Relaxed surfaces of Zr3Ga4O12 (C2/m)

Miller indices refer to the conventional cell with roughly a = 14.1 Å, b = 3.1 Å, c = 10.8 Å, beta = 108.6°. A slab's termination, or an adsorbate's site, needn't be the most stable one. Unless it was free, the lattice is the bulk crystal's, which may come from another functional.

A (201) slab (12 Ga, 36 O and 9 Zr atoms), relaxed in r2SCAN:
57
Lattice="3.1669 0 0 -1.5835 14.8445 0 0 0 30.497" pbc="T T F"
O 1.583 14.006 7.506
O 1.583 7.41 8.257
Ga 0 14.039 8.308
O 0 9.97 8.976
Zr 0 7.868 9.316
Ga 1.583 11.052 9.343
O 0 12.415 9.412
O 1.583 0.618 9.629
O 0 5.727 10.099
O 0 3.136 10.309
Zr 1.583 4.482 10.468
O 1.583 8.279 10.801
Zr 0 0.982 10.908
O 1.583 11.203 11.262
O 1.583 13.826 11.345
Ga 0 12.677 11.362
Ga 1.583 9.518 12.114
O 1.583 1.469 12.222
O 1.583 4.575 12.497
O 0 9.455 13.116
O 0 12.61 13.28
Ga 0 4.446 13.528
Ga 1.583 1.396 14.126
O 0 0.229 14.273
O 0 2.807 14.339
Zr 1.583 13.025 14.507
O 0 5.902 14.604
O 1.583 10.975 15.124
Zr 0 9.637 15.249
O 1.583 8.3 15.373
O 0 13.373 15.893
Zr 1.583 6.249 15.99
O 1.583 1.624 16.158
O 1.583 4.201 16.224
Ga 0 3.034 16.371
Ga 0 14.828 16.969
O 0 6.665 17.217
O 0 9.819 17.381
O 1.583 14.699 18
O 0 2.962 18.275
Ga 1.583 9.757 18.383
Ga 0 6.598 19.135
O 1.583 5.448 19.152
O 1.583 8.072 19.235
Zr 1.583 3.448 19.589
O 1.583 10.995 19.696
Zr 1.583 14.793 20.029
O 1.583 1.294 20.188
O 0 13.547 20.398
O 0 3.813 20.868
O 0 6.86 21.085
Ga 1.583 8.223 21.154
Zr 0 11.407 21.181
O 0 9.305 21.521
Ga 0 5.236 22.189
O 1.583 11.865 22.24
O 1.583 5.269 22.991

A (10-1) slab (12 Ga, 36 O and 9 Zr atoms), relaxed in r2SCAN:
57
Lattice="3.1669 0 0 0 14.8574 0 0 0 28.5757" pbc="T T F"
O 0 1.882 7.193
O 0 5.348 7.432
Ga 0 3.649 7.869
O 0 9.751 7.936
Zr 1.583 0.836 8.13
O 0 14.3 8.198
O 1.583 3.196 8.843
Ga 0 6.5 8.834
O 1.583 7.464 9.052
Zr 1.583 9.698 9.089
O 1.583 11.954 9.268
Ga 0 12.881 9.499
O 1.583 0.782 10.06
O 0 5.189 10.304
O 0 9.73 10.604
Zr 1.583 3.946 10.893
O 0 13.644 11.224
Ga 0 0.734 11.3
O 0 2.673 11.292
O 1.583 11.46 12.455
O 1.583 0.552 12.578
Zr 0 10.135 12.593
Ga 1.583 13.336 12.722
O 1.583 4.452 12.938
O 1.583 8.75 12.941
O 0 13.451 13.83
O 0 6.554 14.23
Ga 1.583 1.31 14.274
O 0 2.316 14.346
Zr 0 4.435 14.288
Ga 1.583 7.56 14.301
O 0 10.277 14.746
O 1.583 0.12 15.635
O 1.583 4.418 15.638
Ga 1.583 10.391 15.854
O 1.583 8.318 15.998
Zr 0 13.593 15.982
O 1.583 12.267 16.12
O 0 6.197 17.284
Ga 0 8.137 17.276
O 0 10.084 17.351
Zr 1.583 4.924 17.682
O 0 13.998 17.971
O 0 3.682 18.272
O 1.583 8.088 18.516
Ga 0 10.847 19.076
O 1.583 11.774 19.307
O 1.583 1.406 19.523
Zr 1.583 14.03 19.487
Ga 0 2.37 19.742
O 1.583 5.674 19.733
Zr 1.583 8.034 20.446
O 0 9.427 20.378
O 0 13.977 20.64
Ga 0 5.222 20.707
O 0 3.522 21.144
O 0 6.988 21.383

A (001) slab (4 Ga, 12 O and 3 Zr atoms), relaxed in r2SCAN with the first 9 atoms held:
19
Lattice="3.1669 0 0 -1.5835 7.1815 0 0 0 24.7355" pbc="T T F"
O 1.583 0.32 10.487
Ga 0 4.053 10.919
Ga 1.583 6.71 11.347
O 1.583 3.262 11.779
O 0 5.583 12.212
O 0 0.825 12.762
Zr 1.583 1.997 13.388
Ga 0 5.026 13.988
O 0 3.191 14.127
O 0 5.186 7.539
O 0 0.49 8.112
Ga 1.583 5.69 8.188
Zr 1.583 1.522 8.962
O 0 2.775 9.464
O 1.583 5.219 10.086
O 1.583 5.601 14.817
O 1.583 1.007 15.251
Zr 1.583 7.117 16.23
O 0 6.642 17.314

A (20-1) slab (8 Ga, 24 O and 6 Zr atoms), relaxed in r2SCAN:
38
Lattice="3.1669 0 0 1.5835 10.8382 0 0 0 31.4516" pbc="T T F"
O 3.167 3.065 7.484
Zr 1.583 2.518 8.512
O 3.167 1.281 9.364
O 1.583 3.685 10.174
Ga 3.167 0.505 11.026
O 1.583 7.792 11.103
O 3.167 10.416 11.267
Ga 3.167 3.705 11.381
Zr 3.167 8.406 12.101
O 3.167 1.997 12.187
O 1.583 4.208 12.576
O 3.167 6.565 13.289
O 1.583 9.117 13.428
Ga 1.583 2.425 13.703
Ga 1.583 5.728 13.709
O 1.583 0.636 14.3
O 3.167 3.026 14.594
Zr 1.583 10.344 15.036
O 1.583 5.219 15.465
O 3.167 9.302 15.987
Zr 3.167 4.177 16.416
O 3.167 0.657 16.858
O 1.583 3.047 17.152
Ga 1.583 1.257 17.748
Ga 3.167 8.793 17.742
O 3.167 5.404 18.024
O 1.583 7.956 18.163
O 3.167 10.313 18.875
O 3.167 1.686 19.264
Zr 1.583 6.115 19.35
Ga 1.583 10.816 20.07
O 1.583 4.105 20.184
O 3.167 6.729 20.348
Ga 3.167 3.177 20.425
O 3.167 10.836 21.278
O 3.167 2.402 22.087
Zr 1.583 1.165 22.94
O 3.167 0.618 23.967
